Relaxed surfaces of O6Bi7Cl11Cd (P-1)

Miller indices refer to the conventional cell with roughly a = 5.5 Å, b = 5.5 Å, c = 37.1 Å, alpha = 90.2°, beta = 94.4°, gamma = 90.1°. A slab's termination, or an adsorbate's site, needn't be the most stable one. Unless it was free, the lattice is the bulk crystal's, which may come from another functional.

A (001) slab (14 Bi, 2 Cd, 22 Cl and 12 O atoms), relaxed in r2SCAN:
50
Lattice="5.4807 0 0 0.0077 5.4821 0 0 0 51.4697" pbc="T T F"
Cl 3.924 0.192 6.993
Bi 3.847 0.265 9.41
Cl 3.77 3.143 9.844
Cl 0.968 0.344 9.852
Cl 3.74 0.371 12.641
Cl 1.005 3.109 12.672
Bi 1 0.37 14
Bi 3.744 3.11 14.03
O 2.368 1.728 15.277
O 5.117 1.728 15.278
O 2.371 4.493 15.28
O 5.121 4.493 15.278
Bi 3.741 0.369 16.548
Bi 1.004 3.109 16.536
Cl 3.746 3.109 17.846
Cl 1 0.369 17.899
Cl 3.677 0.392 20.522
Cd 0.765 0.613 20.506
Cl 0.98 3.178 20.501
Cl 0.997 0.372 23.114
Cl 3.744 3.111 23.167
Bi 3.738 0.373 24.455
Bi 1.001 3.112 24.486
O 2.369 1.727 25.736
O 5.109 1.727 25.735
O 2.372 4.5 25.734
O 5.113 4.5 25.735
Bi 0.996 0.372 27.015
Bi 3.741 3.115 26.983
Cl 0.997 3.116 28.303
Cl 3.737 0.373 28.355
Cl 1.057 0.353 30.947
Cd 3.968 0.132 30.963
Cl 3.762 3.048 30.969
Cl 3.734 0.376 33.571
Cl 0.995 3.118 33.624
Bi 0.993 0.376 34.921
Bi 3.737 3.117 34.933
O 2.37 1.734 36.19
O 5.101 1.734 36.192
O 2.374 4.499 36.193
O 5.105 4.499 36.192
Bi 0.997 3.117 37.44
Bi 3.734 0.375 37.47
Cl 0.994 0.374 38.828
Cl 3.737 3.118 38.798
Cl 3.765 0.401 41.618
Cl 0.971 3.084 41.626
Bi 0.887 0.48 42.06
Cl 0.809 0.553 44.477

A (001) slab (28 Bi, 4 Cd, 44 Cl and 24 O atoms), relaxed in r2SCAN with the first 54 atoms held:
100
Lattice="5.4807 0 0 0.0077 5.4821 0 0 0 88.5618" pbc="T T F"
O 2.369 1.727 25.736
O 5.109 1.727 25.735
O 2.372 4.5 25.734
O 5.113 4.5 25.735
Bi 0.996 0.372 27.014
Bi 3.741 3.115 26.984
Cl 0.998 3.116 28.308
Cl 3.736 0.373 28.36
Cd 3.981 0.121 30.966
Cl 1.063 0.35 30.962
Cl 3.761 3.044 30.971
Cl 3.736 0.374 33.573
Cl 0.996 3.117 33.625
Bi 0.995 0.374 34.924
Bi 3.742 3.115 34.944
O 2.37 1.729 36.196
O 5.107 1.73 36.198
O 2.373 4.499 36.199
O 5.111 4.499 36.197
Bi 1.003 3.113 37.446
Bi 3.738 0.372 37.475
Cl 3.731 3.123 38.768
Cl 1.003 0.365 38.878
Cl 3.737 0.432 41.204
Cl 0.94 3.112 41.205
Bi 0.608 0.762 42.084
Cl 5.151 1.699 44.24
Cl 2.144 4.714 44.322
Bi 1.199 0.169 46.478
Cl 3.55 0.499 47.358
Cl 0.874 3.301 47.357
Cl 0.804 0.566 49.684
Cl 3.564 3.29 49.793
Bi 3.55 0.559 51.087
Bi 0.811 3.3 51.116
O 2.184 1.914 52.365
O 4.922 1.914 52.363
O 2.188 4.684 52.364
O 4.925 4.684 52.366
Bi 0.812 0.557 53.638
Bi 3.553 3.298 53.618
Cl 0.818 3.297 54.937
Cl 3.552 0.557 54.989
Cl 0.744 0.581 57.6
Cd 3.306 0.81 57.595
Cl 3.534 3.369 57.591
Cl 3.551 0.558 60.202
Cl 0.817 3.297 60.254
Bi 0.811 0.559 61.548
Bi 3.554 3.298 61.578
O 2.182 1.913 62.827
O 4.923 1.913 62.828
O 2.186 4.686 62.827
O 4.926 4.686 62.826
Cl 3.924 0.192 6.993
Bi 3.847 0.265 9.41
Cl 3.77 3.143 9.844
Cl 0.968 0.344 9.852
Cl 3.74 0.371 12.641
Cl 1.005 3.109 12.672
Bi 1 0.37 14
Bi 3.744 3.11 14.03
O 2.368 1.728 15.277
O 5.117 1.728 15.278
O 2.371 4.493 15.28
O 5.121 4.493 15.278
Bi 3.741 0.369 16.548
Bi 1.004 3.109 16.536
Cl 3.746 3.109 17.846
Cl 1 0.369 17.899
Cl 3.677 0.392 20.522
Cd 0.765 0.613 20.506
Cl 0.98 3.178 20.501
Cl 0.997 0.372 23.114
Cl 3.744 3.111 23.167
Bi 3.738 0.373 24.455
Bi 1.001 3.112 24.486
Bi 3.55 0.558 64.107
Bi 0.814 3.301 64.075
Cl 0.81 0.559 65.448
Cl 3.551 3.302 65.395
Cl 3.61 0.539 68.039
Cd 1.041 0.318 68.055
Cl 0.835 3.235 68.061
Cl 0.806 0.562 70.663
Cl 3.549 3.304 70.716
Bi 3.546 0.562 72.013
Bi 0.81 3.304 72.026
O 2.174 1.92 73.284
O 4.924 1.92 73.282
O 2.178 4.685 73.284
O 4.927 4.685 73.285
Bi 3.551 3.303 74.532
Bi 0.807 0.561 74.562
Cl 3.548 0.56 75.92
Cl 0.81 3.304 75.89
Cl 0.838 0.587 78.71
Cl 3.525 3.27 78.718
Bi 3.44 0.666 79.152
Cl 3.363 0.739 81.569
